Relaxed surfaces of RbSn4N3H12Cl12 (P1)

Miller indices refer to the conventional cell with roughly a = 9.2 Å, b = 9.3 Å, c = 9.4 Å, alpha = 107.0°, beta = 105.1°, gamma = 107.0°. A slab's termination, or an adsorbate's site, needn't be the most stable one. Unless it was free, the lattice is the bulk crystal's, which may come from another functional.

A (010) slab (24 Cl, 24 H, 6 N, 2 Rb and 8 Sn atoms), relaxed in r2SCAN with the first 30 atoms held:
64
Lattice="9.3605 0 0 2.5805 9.1139 0 0 0 31.1802" pbc="T T F"
Cl 6.482 6.413 12.145
Cl 2.744 6.345 12.257
Cl 4.72 3.308 12.707
H 6.79 8.647 13.066
H 4.441 1.155 13.41
Sn 8.961 0.477 13.677
Rb 9.271 5.35 13.699
N 4.376 0.213 13.815
Sn 4.656 5.613 13.803
H 7.837 9.088 14.292
H 3.597 0.164 14.482
Cl 9.811 8.295 15.004
Cl 8.545 2.467 15.197
Cl 4.053 8.754 15.195
Cl 2.299 4.814 15.983
Cl 7.106 6.015 16.115
H 6.754 2.705 16.839
Cl 4.499 0.364 17.287
H 3.79 7.815 17.375
H 3.418 6.193 17.467
Sn 1.804 2.831 17.571
N 6.597 2.959 17.818
Sn 8.416 7.389 17.811
H 5.656 3.344 17.968
N 3.775 7 17.995
H 7.326 3.633 18.091
H 4.729 6.813 18.338
H 6.686 2.123 18.409
Cl 9.429 4.202 18.819
H 3.167 7.157 18.812
Cl 4.985 1.637 8.214
Cl 9.412 2.165 8.205
H 9.201 0.067 9.049
Cl 9.731 5.684 9.202
H 11.32 7.542 9.31
H 6.335 2.887 9.442
Sn 7.172 8.625 9.457
Sn 1.682 3.515 9.557
N 11.615 8.429 9.736
H 6.973 4.424 9.758
N 6.771 3.504 10.147
H 3.103 8.295 10.292
H 10.841 8.726 10.353
H 7.663 3.105 10.472
Cl 2.662 0.458 10.768
H 6.132 3.591 10.952
Cl 6.321 0.201 11.21
Cl 9.613 2.984 11.599
Cl 3.643 3.741 19.095
Cl 6.629 6.691 19.522
Cl 6.779 0.816 20.37
Cl 1.128 1.018 20.551
Cl 1.994 7.03 20.708
H 1.562 3.557 20.951
H 1.754 5.059 21.626
N 1.657 4.056 21.838
Sn 6.211 4.091 21.766
Rb 6.53 8.957 21.809
Sn 8.606 0.151 21.981
H 2.501 3.709 22.321
H 10.165 3.874 22.387
Cl 4.412 2.825 23.082
Cl 8.182 3.093 23.087
Cl 6.03 6.073 23.249

A (1-10) slab (24 Cl, 24 H, 6 N, 2 Rb and 8 Sn atoms), relaxed in r2SCAN with the first 30 atoms held:
64
Lattice="9.4722 0 0 -4.2053 9.674 0 0 0 31.721" pbc="T T F"
H 5.942 3.092 13.083
Cl -0.348 3.825 13.212
Cl 8.053 0.177 13.259
H 6.836 1.988 13.936
N 6.056 2.653 14.005
H 0.09 6.608 14.099
Sn 4.032 7.431 14.091
H 5.209 2.139 14.283
Sn 1.298 2.357 14.461
H 6.257 3.343 14.733
Cl 2.977 4.259 14.67
N -0.168 6.751 15.082
H -1.093 7.195 15.146
Cl -3.24 7.957 15.274
Cl 4.088 0.493 15.429
H 0.531 7.359 15.52
H -0.179 5.847 15.574
Cl 2.764 7.95 16.292
Cl 0.046 4.077 16.934
Cl 5.999 3.71 17.134
H -3.804 8.959 17.24
Sn 4.935 0.39 17.821
Rb 3.027 5.003 17.896
Cl -0.654 7.939 18.241
N -3.819 9.288 18.216
H 1.261 0.122 18.408
H 9.071 0.245 18.39
Cl 2.892 1.744 18.653
Sn -1.672 4.448 18.763
H 5.574 8.464 18.83
Cl 5.561 6.014 8.852
Cl 2.787 8.498 9.449
Cl -0.802 8.197 9.573
H 3.738 4.995 10.125
Sn -2.043 5.109 10.222
Rb -3.715 9.177 10.472
Cl 6.029 3.043 10.808
Sn 1 9.232 10.982
N 3.411 4.871 11.091
H 3.127 3.902 11.278
H 2.641 5.522 11.309
H 4.218 5.094 11.682
Cl 2.397 1.762 12.235
Cl 6.365 6.256 12.252
Cl 1.288 6.995 12.292
Cl 8.066 2.07 19.664
Cl 5.032 6.544 20.026
H -0.701 7.582 20.378
Cl 1.301 4.918 20.677
N -0.623 7.396 21.397
H 6.832 2.172 21.513
H -0.442 6.396 21.522
H 0.209 7.894 21.74
Cl 2.411 8.619 21.745
Sn 1.414 2.609 21.774
H -1.482 7.703 21.879
Sn 4.2 6.899 22.383
N 6.584 2.065 22.508
H 6.592 1.056 22.689
H 5.646 2.456 22.696
Cl -3.427 8.595 22.687
H 7.33 2.535 23.049
Cl 3.58 3.228 22.973
Cl -0.207 3.479 23.523

A (01-1) slab (24 Cl, 24 H, 6 N, 2 Rb and 8 Sn atoms), relaxed in r2SCAN with the first 29 atoms held:
64
Lattice="9.3605 0 0 -4.0407 9.7439 0 0 0 30.9633" pbc="T T F"
H -1.327 8.677 13.145
Rb 5.23 3.018 13.548
Cl 2.441 4.901 13.545
Cl -1.296 4.77 13.553
H -1.396 7.053 13.554
Sn 3.083 8.144 13.663
Sn 0.615 3.081 13.824
N -1.484 8.014 13.908
H -2.425 8.108 14.311
Cl 7.619 0.832 14.399
H -0.756 8.17 14.618
Cl 4.935 7.399 15.282
Cl 3.066 1.403 15.464
Cl 1.347 7.892 15.5
H 2.749 5.406 15.908
H 8.738 0.389 16.375
Cl 5.77 3.609 16.715
N 2.916 5.173 16.892
H 3.796 4.645 16.966
Sn -1.86 5.437 17.032
Cl 0.012 3.711 17.201
H 2.137 4.596 17.23
N 9.094 0.41 17.34
H 0.689 0.022 17.379
H 2.981 6.04 17.44
Sn 4.376 0.783 17.556
H -0.251 1.383 17.66
Cl -1.45 8.699 17.893
H 4.447 9.57 17.932
Cl 4.977 6.283 8.277
Cl -1.528 8.516 8.811
Sn 4.259 0.509 9.346
H -3.576 9.379 9.291
Cl 2.079 8.53 9.394
H 3.39 5.322 9.664
H 4.127 9.439 9.663
Sn 6.796 5.566 9.804
N 5.084 9.542 10.026
H 2.087 6.26 10.088
H 1.973 4.571 10.26
N 2.589 5.392 10.31
Cl 5.419 3.508 10.378
H -0.079 0.723 10.451
H 5.237 8.788 10.716
Cl 0.687 2.744 11.209
H 2.933 5.439 11.274
Cl 5.664 6.863 11.699
Cl 3.967 0.325 11.83
Cl 3.289 7.911 18.567
Cl 3.093 2.396 18.986
Cl 6.702 5.419 19.404
Cl 0.953 5.953 20.018
H 5.429 3.67 20.514
Cl 1.394 9.708 21.046
Cl 5.107 9.675 20.984
Sn 0.439 3.713 21.082
Sn 3.252 7.958 21.085
Rb -1.418 7.887 21.18
H 5.448 2.23 21.365
N 5.348 3.251 21.445
H 4.413 3.471 21.833
H 6.106 3.644 22.024
Cl 2.398 3.931 22.632
Cl -1.267 4.731 22.696

A (100) slab (24 Cl, 24 H, 6 N, 2 Rb and 8 Sn atoms), relaxed in r2SCAN with the first 31 atoms held:
64
Lattice="9.2189 0 0 -2.7914 9.0516 0 0 0 31.8571" pbc="T T F"
Cl 1.485 7.711 12.592
Cl 1.816 3.346 12.828
Sn 5.033 1.03 13.302
Sn -0.803 5.529 13.566
H 3.426 4.863 13.725
Cl 6.542 7.254 13.745
H 2.984 6.466 13.84
H 4.607 6.067 13.933
N 3.654 5.758 14.169
H -0.03 0.404 14.324
H 0.768 1.889 14.269
Cl 6.741 3.686 14.289
H 8.324 1.837 14.382
N -0.026 1.373 14.667
H 3.595 5.656 15.194
Cl 3.382 8.986 15.328
H 0.035 1.381 15.694
Cl 3.022 2.126 16.163
Cl 0.64 4.87 16.565
H 1.643 8.282 16.717
Cl 3.979 5.414 17.388
H 0.084 8.132 17.376
Rb 6.852 3.995 17.638
N 1.083 8.229 17.577
Cl -0.241 1.532 17.916
H 4.037 0.044 18.105
Sn 2.265 3.615 18.069
H 1.367 7.43 18.16
Cl -1.972 7.227 18.332
Sn 5.022 8.426 18.567
Cl 5.142 1.658 19.285
Cl 6.248 5.715 7.998
Cl 3.647 8.501 8.325
H 6.699 1.905 8.68
H 6.406 3.609 8.712
N 6.396 2.713 9.234
Rb 0.626 7.411 9.266
Cl -2.205 8.911 9.459
H 5.437 2.511 9.559
Cl 2.729 4.915 9.617
Sn 5.22 7.166 9.809
H 6.993 2.792 10.059
Sn 1.464 2.885 10.316
Cl 3.646 1.555 10.361
Cl -1.199 5.102 11.141
Cl 7.144 0.9 11.995
Cl 1.31 6.23 20.102
H 1.441 2.757 20.711
Cl 7.766 4.004 20.759
Cl 5.458 8.876 21.146
H 0.352 1.763 21.49
N 1.18 2.357 21.617
Sn -0.766 6.309 21.577
H 2.597 6.784 21.669
Sn 5.553 1.973 21.766
Cl 3.975 3.92 21.852
H 1.97 1.791 21.963
H 3.993 7.579 22.184
H 0.98 3.141 22.253
Cl 3.635 0.294 22.36
N 3.233 6.943 22.476
H 3.603 6.022 22.734
H 2.675 7.342 23.226
Cl 0.602 5.195 23.395
